Relaxed surfaces of BaCa11N6 (Imm2)

Miller indices refer to the conventional cell with roughly a = 7.3 Å, b = 7.4 Å, c = 31.3 Å. A slab's termination, or an adsorbate's site, needn't be the most stable one. Unless it was free, the lattice is the bulk crystal's, which may come from another functional.

A (110) slab with BaCa7N2 beyond the crystal's formula (6 Ba, 62 Ca and 32 N atoms), relaxed in r2SCAN+rVV10:
100
Lattice="10.3745 0 0 -5.1873 15.7474 0 0 0 29.093" pbc="T T F"
Ba 1.44 0.342 7.733
Ca 1.664 5.238 7.972
Ca -1.565 7.981 7.987
Ca 6.688 10.177 7.996
Ca 3.802 3.061 8.111
N 1.431 2.866 8.269
Ca -0.927 3.079 8.265
Ca 6.333 5.544 8.321
Ca 4.11 7.708 8.328
N 6.521 7.916 8.346
Ca 1 10.212 8.295
N -1.342 10.337 8.317
Ca -1.347 12.668 8.265
N 3.934 5.319 8.369
Ba 9.089 0.08 10.155
N -3.868 15.696 10.455
Ca 1.207 2.459 10.572
N 9.109 2.717 10.605
Ca -1.203 10.533 10.644
Ca 1.081 12.744 10.643
N -1.278 13.039 10.606
Ca 4.098 5.479 10.689
Ca 6.335 7.764 10.671
N 1.255 10.436 10.653
Ca -3.754 13.242 10.746
Ca -1.437 15.527 10.697
Ca 6.665 2.945 10.818
N 6.528 5.319 10.77
N 3.903 7.921 10.764
Ca 3.733 10.334 10.833
Ca -1.434 5.209 10.879
Ca 1.49 7.999 10.876
Ca -1.499 13.265 13.045
Ca -3.785 15.555 12.958
Ca 8.969 2.873 13.091
Ca 1.477 10.313 13.147
N -1.379 15.711 13.116
Ca 6.684 5.121 13.177
Ca 3.743 8.082 13.159
N -3.885 13.129 13.207
Ba 6.533 0.046 13.295
N 6.532 2.7 13.268
N -1.259 5.273 13.278
N 1.319 7.89 13.283
N 3.903 10.511 13.28
Ca 4.081 2.45 13.37
Ca 1.157 5.442 13.413
Ca -1.107 7.717 13.417
Ca 6.331 10.668 13.388
Ca 4.073 12.916 13.418
Ca 6.332 2.45 15.723
Ca -1.119 5.442 15.68
Ca 1.146 7.717 15.676
Ca 4.082 10.668 15.705
Ca -4.035 12.916 15.675
Ba 3.881 0.046 15.798
N 3.881 2.7 15.825
N 1.298 5.273 15.815
N -1.28 7.89 15.811
N 6.51 10.511 15.813
Ca 3.729 5.121 15.916
Ca 6.67 8.082 15.934
Ca -1.438 10.313 15.946
N 3.924 13.129 15.886
Ca 1.444 2.873 16.002
Ca 1.538 13.265 16.048
N 1.417 15.711 15.977
Ca 3.823 15.555 16.135
Ca 1.473 5.209 18.214
Ca -1.451 7.999 18.217
Ca 3.748 2.945 18.275
N 3.886 5.319 18.323
N 6.511 7.921 18.329
Ca 6.68 10.334 18.26
Ca 3.793 13.242 18.347
Ca 6.315 5.479 18.404
Ca 4.078 7.764 18.423
N -1.217 10.436 18.44
Ca 1.242 10.533 18.449
Ca 1.475 15.527 18.396
Ca 9.206 2.459 18.521
N 1.304 2.717 18.488
Ca -1.042 12.744 18.45
N 1.316 13.039 18.487
N 3.906 15.696 18.639
Ba 1.325 0.08 18.938
N 6.479 5.319 20.724
N 3.892 7.916 20.747
N 8.982 2.866 20.824
Ca 0.966 3.079 20.828
Ca 4.081 5.544 20.772
Ca 6.303 7.708 20.765
Ca -0.961 10.212 20.798
N 1.381 10.337 20.776
Ca 1.386 12.668 20.828
Ca 6.611 3.061 20.982
Ca -1.625 5.238 21.121
Ca 1.603 7.981 21.106
Ca 3.725 10.177 21.097
Ba 8.973 0.342 21.36

A (110) slab (4 Ba, 44 Ca and 24 N atoms), relaxed in r2SCAN+rVV10:
72
Lattice="10.3745 0 0 -5.1873 15.7474 0 0 0 23.9222" pbc="T T F"
Ba 4.109 0.264 7.174
Ca -4.158 12.761 7.824
Ca -1.079 5.54 7.986
Ca 1.053 7.661 7.982
Ca 4.083 10.686 8.002
Ca 3.674 15.519 8.131
N 6.477 0.02 8.16
Ca 6.255 2.409 8.166
Ca 1.46 2.948 8.239
Ca 3.695 5.1 8.246
Ca 6.672 8.079 8.248
Ca -1.508 10.293 8.247
N 3.911 13.038 8.24
Ca 1.489 13.286 8.218
N 3.908 2.667 8.257
N 1.244 5.343 8.295
N -1.266 7.86 8.291
N 6.413 10.489 8.268
Ca 3.703 13.284 10.526
Ca 1.414 15.558 10.471
Ba 1.311 0.052 10.609
Ca 3.723 2.875 10.585
Ca 1.458 5.131 10.604
Ca -1.468 8.073 10.595
Ca 6.638 10.331 10.58
N 3.838 15.745 10.587
N 1.288 2.7 10.686
N 3.898 5.295 10.684
N 6.477 7.892 10.694
N -1.284 10.512 10.689
N 1.294 13.12 10.686
Ca 9.254 2.439 10.808
Ca 6.312 5.472 10.81
Ca 4.064 7.716 10.805
Ca 1.135 10.666 10.811
Ca -1.101 12.894 10.787
Ca 1.12 2.439 13.114
Ca 4.063 5.472 13.112
Ca 6.311 7.716 13.117
Ca -1.135 10.666 13.111
Ca 1.101 12.894 13.135
N 9.087 2.7 13.237
N 6.477 5.295 13.239
N 3.898 7.892 13.229
N 1.284 10.512 13.233
N -1.294 13.12 13.236
Ba 9.064 0.052 13.313
Ca 6.651 2.875 13.338
Ca -1.458 5.131 13.318
Ca 1.468 8.073 13.327
Ca 3.736 10.331 13.342
N -3.838 15.745 13.335
Ca -3.703 13.284 13.396
Ca -1.414 15.558 13.451
N -1.244 5.343 15.627
N 1.266 7.86 15.631
N 6.466 2.667 15.666
Ca 8.915 2.948 15.683
Ca 6.68 5.1 15.676
Ca 3.702 8.079 15.674
Ca 1.508 10.293 15.675
N 3.962 10.489 15.654
N -3.911 13.038 15.682
Ca -1.489 13.286 15.704
N 3.898 0.02 15.763
Ca 4.119 2.409 15.756
Ca -3.674 15.519 15.792
Ca 1.079 5.54 15.936
Ca -1.053 7.661 15.94
Ca 6.292 10.686 15.92
Ca 4.158 12.761 16.098
Ba 6.266 0.264 16.748

A (110) slab with Ba2 beyond the crystal's formula (6 Ba, 44 Ca and 24 N atoms), relaxed in r2SCAN+rVV10:
74
Lattice="10.3745 0 0 -5.1873 15.7474 0 0 0 28.747" pbc="T T F"
Ba -2.934 15.711 7.825
Ba 9.092 0.312 9.63
N 1.505 0.032 10.127
Ca 1.081 12.741 10.255
Ca 4.114 5.559 10.384
Ca 6.26 7.678 10.385
Ca -1.063 10.655 10.39
Ca 1.054 2.501 10.465
Ca 3.715 10.287 10.64
Ca -3.616 13.178 10.592
N 9.095 2.645 10.669
Ca 6.628 2.978 10.656
Ca -1.489 5.12 10.652
N 6.443 5.353 10.705
N 3.944 7.867 10.703
Ca 1.508 8.068 10.654
N 1.256 10.474 10.666
N -1.231 13.032 10.677
Ca -1.262 15.47 10.718
Ca -3.767 15.551 12.758
Ca 8.933 2.887 13
Ca 6.659 5.156 13.017
Ca 3.739 8.076 13.006
Ca 1.477 10.33 12.983
N -3.879 13.155 13.033
Ca -1.472 13.23 12.983
N -1.385 15.734 13.017
Ba 6.58 0.073 13.088
N 6.476 2.712 13.093
N -1.273 5.292 13.091
N 1.314 7.891 13.105
N 3.93 10.528 13.106
Ca 4.075 2.476 13.227
Ca 1.146 5.475 13.216
Ca -1.102 7.723 13.219
Ca 6.335 10.657 13.218
Ca 4.103 12.911 13.199
Ca 6.338 2.476 15.52
Ca -1.108 5.475 15.531
Ca 1.141 7.723 15.528
Ca 4.079 10.657 15.529
Ca -4.064 12.911 15.548
N -1.275 7.891 15.642
N 6.484 10.528 15.641
Ba 3.833 0.073 15.659
N 3.937 2.712 15.654
Ca 1.48 2.887 15.747
Ca 3.754 5.156 15.73
N 1.312 5.292 15.656
Ca 6.674 8.076 15.741
N 3.918 13.155 15.714
N 1.423 15.734 15.73
Ca -1.438 10.33 15.764
Ca 1.511 13.23 15.765
Ca 3.806 15.551 15.989
N 3.97 5.353 18.042
N 6.469 7.867 18.044
Ca 1.301 15.47 18.029
N 1.319 2.645 18.078
Ca 3.785 2.978 18.091
Ca 1.528 5.12 18.095
Ca -1.47 8.068 18.093
Ca 6.698 10.287 18.107
N -1.217 10.474 18.081
N 1.27 13.032 18.07
Ca 3.655 13.178 18.155
Ca 9.36 2.501 18.282
Ca 6.299 5.559 18.363
Ca 4.153 7.678 18.362
Ca 1.102 10.655 18.357
Ca -1.043 12.741 18.492
N 8.908 0.032 18.62
Ba 1.321 0.312 19.117
Ba 2.972 15.711 20.922

A (110) slab (4 Ba, 44 Ca and 24 N atoms), relaxed in r2SCAN+rVV10:
72
Lattice="10.3745 0 0 -5.1873 15.7474 0 0 0 23.923" pbc="T T F"
Ba 1.193 0.163 7.741
Ca 1.463 15.452 7.794
Ca 3.593 13.288 7.915
Ca 3.697 2.982 8.043
Ca 1.533 5.082 7.961
Ca -1.53 8.118 7.96
Ca 6.72 10.251 7.951
N 3.766 15.683 8.129
Ca 1.092 10.636 8.223
Ca -1.083 12.851 8.244
N 1.319 13.128 8.249
Ca 9.245 2.504 8.271
N 1.338 2.761 8.253
N 3.862 5.274 8.307
Ca 6.298 5.523 8.253
Ca 4.09 7.708 8.253
N 6.528 7.941 8.286
N -1.329 10.444 8.276
Ca 1.141 2.422 10.549
Ba 9.116 0.007 10.649
Ca 4.063 5.485 10.61
Ca 6.322 7.744 10.595
Ca -1.143 10.633 10.583
Ca 1.122 12.838 10.561
N 9.055 2.731 10.666
N 6.493 5.311 10.697
N 3.894 7.917 10.69
N 1.289 10.458 10.658
N -1.297 13.111 10.679
N -3.835 15.709 10.676
Ca 6.639 2.929 10.815
Ca -1.463 5.146 10.791
Ca 1.481 8.072 10.8
Ca 3.722 10.332 10.809
Ca -3.698 13.274 10.811
Ca -1.478 15.547 10.793
Ca 8.942 2.929 13.108
Ca 6.669 5.146 13.132
Ca 3.726 8.072 13.123
Ca 1.485 10.332 13.114
Ca -1.47 13.274 13.112
Ca -3.69 15.547 13.13
N -1.286 5.311 13.226
N 1.312 7.917 13.233
N -3.871 13.111 13.244
N -1.333 15.709 13.247
Ba 6.465 0.007 13.274
N 6.526 2.731 13.257
Ca 1.143 5.485 13.313
Ca -1.116 7.744 13.328
N 3.917 10.458 13.265
Ca 6.35 10.633 13.34
Ca 4.066 2.422 13.374
Ca 4.084 12.838 13.362
N 1.345 5.274 15.616
N -1.321 7.941 15.637
N 6.535 10.444 15.647
Ca 6.336 2.504 15.652
N 3.869 2.761 15.67
Ca -1.091 5.523 15.67
Ca 1.116 7.708 15.67
Ca 4.114 10.636 15.7
Ca -4.085 12.851 15.679
N 3.888 13.128 15.674
N 1.44 15.683 15.794
Ca 1.509 2.982 15.88
Ca 3.673 5.082 15.962
Ca 6.736 8.118 15.963
Ca -1.513 10.251 15.972
Ca 1.614 13.288 16.008
Ca 3.743 15.452 16.129
Ba 4.013 0.163 16.182

A (110) slab with Ba4Ca2N2 beyond the crystal's formula (12 Ba, 90 Ca and 50 N atoms), relaxed in r2SCAN+rVV10:
152
Lattice="10.3745 0 0 0 31.4948 0 0 0 28.7817" pbc="T T F"
Ba 2.087 0.269 7.74
Ba 7.456 15.643 7.835
N 0.313 1.7 8.179
Ca 9.346 3.374 8.176
Ba 9.245 0.198 9.619
Ba 3.907 16.045 9.618
N 6.684 15.777 10.126
Ca 1.051 12.787 10.226
Ca 1.091 2.36 10.281
Ca 6.303 28.405 10.277
N 8.95 3.008 10.448
Ca 4.058 5.635 10.417
Ca 6.187 7.778 10.376
Ca 9.284 10.691 10.38
Ca 6.243 18.231 10.45
Ca 9.308 21.253 10.383
Ca 1.08 23.373 10.394
Ca 4.152 26.342 10.448
N 1.572 31.316 10.388
Ca 6.55 3.1 10.648
Ca 1.469 8.136 10.628
Ca 3.679 10.358 10.639
Ca 6.737 13.199 10.608
Ca 1.619 28.912 10.631
N 3.882 7.953 10.691
N 1.227 10.535 10.66
N 9.119 13.067 10.668
Ca 9.098 15.494 10.73
N 3.908 18.365 10.671
Ca 1.444 18.688 10.663
Ca 3.702 20.83 10.659
N 1.264 21.056 10.71
N 9.143 23.552 10.714
Ca 6.712 23.752 10.667
Ca 8.913 25.975 10.661
N 6.473 26.141 10.688
N 4.028 28.682 10.743
Ca 3.91 31.142 10.706
Ca 8.786 5.395 10.784
N 6.358 5.487 10.784
Ca 6.604 15.566 12.777
Ca 1.469 31.252 12.792
Ca 8.915 2.981 12.874
Ca 3.712 8.131 12.994
Ca 1.456 10.386 12.975
Ca 8.895 13.241 12.981
N 8.985 15.737 13.031
Ca 3.749 18.598 13.004
Ca 1.476 20.868 13.024
Ca 8.939 23.764 13.019
Ca 6.68 26.014 13.001
Ca 3.744 28.943 13.024
Ba 6.567 0.07 13.074
N 6.489 2.745 13.1
Ca 6.604 5.196 13.087
N 1.282 7.948 13.091
N 3.915 10.573 13.118
N 6.49 13.179 13.05
Ba 1.386 15.804 13.103
N 1.29 18.431 13.104
N 3.918 20.996 13.102
N 6.508 23.578 13.124
N 9.128 26.205 13.114
N 1.334 28.824 13.106
N 3.876 31.462 13.068
Ca 4.066 2.456 13.247
N 9.069 5.374 13.152
Ca 1.132 5.521 13.222
Ca 6.328 10.689 13.237
Ca 4.098 12.945 13.219
Ca 9.261 18.21 13.248
Ca 6.336 21.171 13.235
Ca 4.089 23.418 13.238
Ca 1.16 26.355 13.247
Ca 9.308 28.598 13.215
Ca 9.253 7.803 13.28
Ca 6.347 2.456 15.535
Ca 1.16 7.803 15.502
Ca 4.085 10.689 15.545
Ca 1.153 18.21 15.534
Ca 4.077 21.171 15.547
Ca 6.324 23.418 15.544
Ca 9.253 26.355 15.535
N 1.345 5.374 15.63
Ca 9.281 5.521 15.559
Ca 6.315 12.945 15.562
Ca 1.105 28.598 15.566
Ba 3.846 0.07 15.708
N 3.924 2.745 15.682
Ca 3.809 5.196 15.695
N 9.131 7.948 15.69
N 6.499 10.573 15.664
N 3.923 13.179 15.732
Ba 9.027 15.804 15.679
N 9.123 18.431 15.678
N 6.496 20.996 15.68
N 3.905 23.578 15.658
N 1.285 26.205 15.667
N 9.079 28.824 15.676
N 6.537 31.462 15.714
Ca 6.701 8.131 15.788
Ca 8.957 10.386 15.807
Ca 1.518 13.241 15.801
N 1.428 15.737 15.751
Ca 6.664 18.598 15.778
Ca 8.937 20.868 15.758
Ca 1.474 23.764 15.763
Ca 3.733 26.014 15.781
Ca 6.669 28.943 15.757
Ca 1.499 2.981 15.908
Ca 3.809 15.566 16.005
Ca 8.944 31.252 15.989
Ca 1.627 5.395 17.997
N 4.055 5.487 17.998
N 6.385 28.682 18.039
Ca 3.863 3.1 18.134
N 6.531 7.953 18.091
Ca 6.734 10.358 18.143
N 9.186 10.535 18.122
N 1.295 13.067 18.114
Ca 1.316 15.494 18.052
N 6.505 18.365 18.11
Ca 8.969 18.688 18.119
Ca 6.711 20.83 18.123
N 9.149 21.056 18.072
N 1.27 23.552 18.068
Ca 3.702 23.752 18.115
Ca 1.5 25.975 18.121
N 3.94 26.141 18.094
Ca 6.503 31.142 18.076
Ca 8.944 8.136 18.154
Ca 3.676 13.199 18.173
Ca 8.795 28.912 18.15
N 1.463 3.008 18.334
Ca 4.17 18.231 18.332
Ca 6.261 26.342 18.334
Ca 6.355 5.635 18.364
Ca 4.226 7.778 18.406
Ca 1.129 10.691 18.402
Ca 1.105 21.253 18.399
Ca 9.334 23.373 18.388
N 8.841 31.316 18.394
Ca 9.322 2.36 18.501
Ca 4.11 28.405 18.505
Ca 9.362 12.787 18.556
N 3.729 15.777 18.655
Ba 1.168 0.198 19.163
Ba 6.506 16.045 19.164
N 10.1 1.7 20.602
Ca 1.067 3.374 20.606
Ba 2.957 15.643 20.946
Ba 8.326 0.269 21.042

A (110) slab with Ba4Ca2 beyond the crystal's formula (12 Ba, 90 Ca and 48 N atoms), relaxed in r2SCAN+rVV10:
150
Lattice="10.3745 0 0 0 31.4948 0 0 0 28.747" pbc="T T F"
Ba 2.094 0.159 7.817
Ba 7.446 15.667 7.819
Ca 9.334 3.287 8.148
Ba 3.903 16.034 9.614
Ba 9.163 0.104 9.896
N 6.687 15.762 10.117
N 1.489 -0.002 10.2
Ca 1.061 12.752 10.226
N 9.096 2.835 10.331
Ca 6.272 28.416 10.257
Ca 4.083 5.594 10.365
Ca 6.215 7.739 10.354
Ca 9.292 10.659 10.375
Ca 6.239 18.223 10.447
Ca 9.304 21.263 10.371
Ca 1.074 23.384 10.377
Ca 4.127 26.343 10.412
Ca 1.16 2.461 10.546
Ca 6.563 3.052 10.617
Ca 1.486 8.097 10.623
Ca 3.696 10.319 10.626
Ca 6.745 13.173 10.589
Ca 1.441 18.691 10.649
Ca 3.698 20.832 10.645
Ca 8.903 25.99 10.638
Ca 1.599 28.871 10.607
N 6.412 5.415 10.725
Ca 8.83 5.35 10.75
N 3.91 7.897 10.68
N 1.24 10.491 10.652
N 9.128 13.032 10.664
Ca 9.103 15.466 10.714
N 3.904 18.36 10.66
N 1.258 21.062 10.697
N 9.134 23.567 10.697
Ca 6.699 23.762 10.652
N 6.441 26.158 10.672
N 3.972 28.723 10.702
Ca 3.909 31.165 10.709
Ca 6.606 15.544 12.758
Ca 1.438 31.244 12.835
Ca 8.921 2.936 12.93
Ca 6.615 5.179 13.041
Ca 3.726 8.097 12.985
Ca 1.468 10.355 12.966
N 6.493 13.152 13.035
Ca 8.899 13.222 12.973
N 8.988 15.72 13.014
Ca 3.747 18.598 12.992
Ca 1.474 20.868 13.01
Ca 8.931 23.771 13.001
Ca 6.669 26.019 12.987
N 1.324 28.847 13.047
Ca 3.731 28.925 12.998
N 3.822 31.462 13.032
Ba 6.552 0.049 13.076
N 6.508 2.729 13.06
N 9.083 5.315 13.102
N 1.296 7.906 13.093
N 3.922 10.535 13.101
Ba 1.388 15.798 13.085
N 1.288 18.43 13.089
N 3.915 20.997 13.087
N 6.504 23.585 13.106
N 9.12 26.215 13.106
Ca 4.065 2.458 13.231
Ca 1.15 5.494 13.218
Ca 9.264 7.775 13.247
Ca 6.332 10.664 13.217
Ca 4.1 12.917 13.2
Ca 9.261 18.202 13.229
Ca 6.334 21.175 13.217
Ca 4.086 23.422 13.219
Ca 1.15 26.348 13.221
Ca 9.294 28.6 13.195
Ca 6.348 2.458 15.516
Ca 9.263 5.494 15.529
Ca 1.149 7.775 15.5
Ca 4.081 10.664 15.53
Ca 6.313 12.917 15.547
Ca 1.152 18.202 15.518
Ca 4.079 21.175 15.53
Ca 6.327 23.422 15.528
Ca 9.263 26.348 15.526
N 1.33 5.315 15.645
N 6.491 10.535 15.646
N 3.909 23.585 15.641
N 1.293 26.215 15.641
Ca 1.12 28.6 15.552
Ba 3.862 0.049 15.671
N 3.905 2.729 15.688
Ca 3.798 5.179 15.706
N 9.117 7.906 15.655
N 3.92 13.152 15.712
N 1.425 15.72 15.733
Ba 9.025 15.798 15.662
N 9.125 18.43 15.658
Ca 8.94 20.868 15.737
N 6.498 20.997 15.66
Ca 1.482 23.771 15.746
N 9.089 28.847 15.7
Ca 6.682 28.925 15.749
N 6.591 31.462 15.715
Ca 1.492 2.936 15.817
Ca 6.687 8.097 15.762
Ca 8.946 10.355 15.781
Ca 1.515 13.222 15.774
Ca 6.667 18.598 15.755
Ca 3.744 26.019 15.76
Ca 8.975 31.244 15.912
Ca 3.807 15.544 15.989
Ca 1.583 5.35 17.997
N 4.001 5.415 18.022
Ca 1.31 15.466 18.033
N 9.155 21.062 18.05
N 6.441 28.723 18.045
Ca 6.504 31.165 18.038
Ca 3.85 3.052 18.13
N 6.503 7.897 18.067
Ca 8.927 8.097 18.124
Ca 6.717 10.319 18.121
N 9.173 10.491 18.095
N 1.285 13.032 18.083
N 6.509 18.36 18.087
Ca 8.973 18.691 18.098
Ca 6.715 20.832 18.102
N 1.279 23.567 18.05
Ca 3.714 23.762 18.095
Ca 1.51 25.99 18.109
N 3.972 26.158 18.075
Ca 8.814 28.871 18.14
Ca 9.253 2.461 18.201
Ca 3.668 13.173 18.158
Ca 4.174 18.223 18.3
Ca 6.287 26.343 18.335
N 1.317 2.835 18.416
Ca 6.331 5.594 18.382
Ca 4.198 7.739 18.393
Ca 1.121 10.659 18.372
Ca 1.11 21.263 18.376
Ca 9.339 23.384 18.37
N 8.924 -0.002 18.547
Ca 9.352 12.752 18.521
Ca 4.142 28.416 18.49
N 3.726 15.762 18.63
Ba 1.25 0.104 18.851
Ba 6.511 16.034 19.133
Ca 1.079 3.287 20.599
Ba 8.32 0.159 20.93
Ba 2.967 15.667 20.928

A (110) slab with Ba2Ca2 beyond the crystal's formula (6 Ba, 46 Ca and 24 N atoms), relaxed in r2SCAN+rVV10:
76
Lattice="10.3745 0 0 -5.1873 15.7474 0 0 0 28.747" pbc="T T F"
Ba 2.092 0.129 7.805
Ca -1.039 3.265 8.136
Ba 9.16 0.085 9.882
Ca 1.065 12.679 10.229
N -3.701 15.731 10.188
N 9.095 2.806 10.318
Ca 6.216 7.696 10.346
Ca 4.085 5.55 10.353
Ca -1.079 10.599 10.399
Ca 1.161 2.438 10.533
Ca 6.565 3.017 10.61
Ca 1.49 8.043 10.62
Ca 3.698 10.274 10.624
Ca -3.597 13.12 10.601
Ca -1.543 5.314 10.746
N 6.414 5.375 10.717
N 3.914 7.849 10.673
N 1.24 10.427 10.657
N -1.228 12.975 10.692
Ca -1.285 15.412 10.703
Ca -3.752 15.49 12.833
Ca 8.922 2.899 12.924
Ca 6.616 5.144 13.034
Ca 3.73 8.044 12.98
Ca 1.473 10.297 12.969
N -3.866 13.096 13.048
Ca -1.461 13.171 12.99
N -1.368 15.701 13.028
Ba 6.548 0.024 13.076
N 6.508 2.697 13.056
N -1.291 5.272 13.099
N 1.299 7.852 13.093
N 3.925 10.475 13.102
Ca 4.064 2.435 13.231
Ca 1.151 5.447 13.219
Ca -1.109 7.727 13.248
Ca 6.335 10.608 13.22
Ca 4.104 12.858 13.196
Ca 6.349 2.435 15.516
Ca -1.113 5.447 15.528
Ca 1.148 7.727 15.499
Ca 4.078 10.608 15.527
N 1.329 5.272 15.649
N 6.488 10.475 15.645
Ca -4.066 12.858 15.551
Ba 3.865 0.024 15.671
N 3.905 2.697 15.691
Ca 3.797 5.144 15.713
N -1.26 7.852 15.654
N 3.905 13.096 15.699
N 1.407 15.701 15.719
Ca 1.491 2.899 15.823
Ca 6.683 8.044 15.767
Ca -1.435 10.297 15.778
Ca 1.499 13.171 15.757
Ca 3.79 15.49 15.914
Ca 1.581 5.314 18.001
N 3.999 5.375 18.03
Ca 1.324 15.412 18.044
Ca 3.849 3.017 18.137
N 6.5 7.849 18.074
Ca -1.452 8.043 18.127
Ca 6.715 10.274 18.123
N -1.201 10.427 18.09
N 1.266 12.975 18.055
Ca 3.636 13.12 18.146
Ca 9.252 2.438 18.214
Ca 1.117 10.599 18.348
N 1.318 2.806 18.429
Ca 6.328 5.55 18.394
Ca 4.197 7.696 18.401
Ca -1.026 12.679 18.518
N 3.74 15.731 18.559
Ba 1.253 0.085 18.865
Ca 1.078 3.265 20.611
Ba 8.322 0.129 20.942

A (110) slab with Ca20N8 beyond the crystal's formula (4 Ba, 64 Ca and 32 N atoms), relaxed in r2SCAN+rVV10:
100
Lattice="10.3745 0 0 -5.1873 15.7474 0 0 0 29.1094" pbc="T T F"
Ca -4.096 12.688 7.849
Ca -1.158 5.609 8.037
Ca 0.978 7.784 7.966
Ca 4.138 10.551 7.985
Ca 3.918 15.344 8.126
Ca 1.583 12.82 8.232
N 3.949 12.964 8.229
Ca 1.158 3.105 8.252
N 1.193 5.43 8.322
Ca 3.55 5.536 8.316
N -1.314 7.876 8.328
Ca 6.642 8.086 8.299
Ca -1.503 10.26 8.283
N 6.438 10.457 8.293
N 3.758 15.711 10.437
Ba 1.432 0.085 10.537
Ca 3.753 13.193 10.537
Ca 1.407 15.458 10.503
N 1.32 2.755 10.607
Ca -1.491 8.042 10.648
Ca 6.643 10.351 10.623
N 1.32 13.085 10.594
Ca 3.7 3.005 10.691
Ca 1.365 5.22 10.657
N 3.845 5.315 10.671
N -1.279 10.483 10.735
Ca 9.176 2.453 10.759
Ca 6.31 5.492 10.833
N 6.459 7.892 10.752
Ca 1.132 10.554 10.841
Ca -1.11 12.852 10.779
Ca 4.053 7.799 10.879
Ca 1.118 2.474 13.088
Ca -1.139 10.649 13.132
Ca 1.124 12.86 13.075
N 1.376 0.003 13.241
Ba 9.125 0.022 13.154
N 9.057 2.7 13.224
Ca 4.05 5.497 13.16
Ca 6.314 7.735 13.155
N -1.292 13.134 13.245
N 6.465 5.289 13.277
N 3.896 7.911 13.284
N 1.282 10.484 13.255
Ca 6.618 2.899 13.43
Ca -1.47 5.133 13.38
Ca 1.467 8.074 13.423
Ca 3.731 10.361 13.426
Ca -3.691 13.265 13.42
Ca -1.423 15.581 13.441
Ca 8.963 2.899 15.679
Ca 6.676 5.133 15.73
Ca 3.739 8.074 15.687
Ca 1.475 10.361 15.684
Ca -1.477 13.265 15.69
Ca -3.745 15.581 15.669
N -1.258 5.289 15.832
N 1.311 7.911 15.825
N 3.83 0.003 15.869
N 6.524 2.7 15.885
Ca 1.156 5.497 15.95
N 3.925 10.484 15.854
N -3.876 13.134 15.865
Ba 6.456 0.022 15.956
Ca 4.089 2.474 16.022
Ca -1.107 7.735 15.955
Ca 6.345 10.649 15.978
Ca 4.083 12.86 16.034
Ca 1.154 7.799 18.23
Ca -1.103 5.492 18.277
Ca 4.075 10.554 18.269
Ca -4.058 12.852 18.33
Ca 6.405 2.453 18.351
Ca 1.507 3.005 18.418
N 1.361 5.315 18.439
N -1.253 7.892 18.357
N 6.486 10.483 18.375
N 3.886 2.755 18.502
Ca 3.842 5.22 18.453
Ca 6.697 8.042 18.461
Ca -1.437 10.351 18.487
N 3.886 13.085 18.515
Ba 3.774 0.085 18.572
Ca 1.454 13.193 18.573
Ca 3.799 15.458 18.607
N 1.449 15.711 18.672
N 4.014 5.43 20.787
Ca 1.657 5.536 20.794
N 6.52 7.876 20.782
Ca -1.436 8.086 20.811
Ca 6.71 10.26 20.826
N -1.231 10.457 20.817
Ca 4.048 3.105 20.858
Ca 3.623 12.82 20.878
N 1.258 12.964 20.881
Ca 1.289 15.344 20.984
Ca 6.365 5.609 21.072
Ca 4.228 7.784 21.144
Ca 1.068 10.551 21.124
Ca -1.072 12.688 21.261
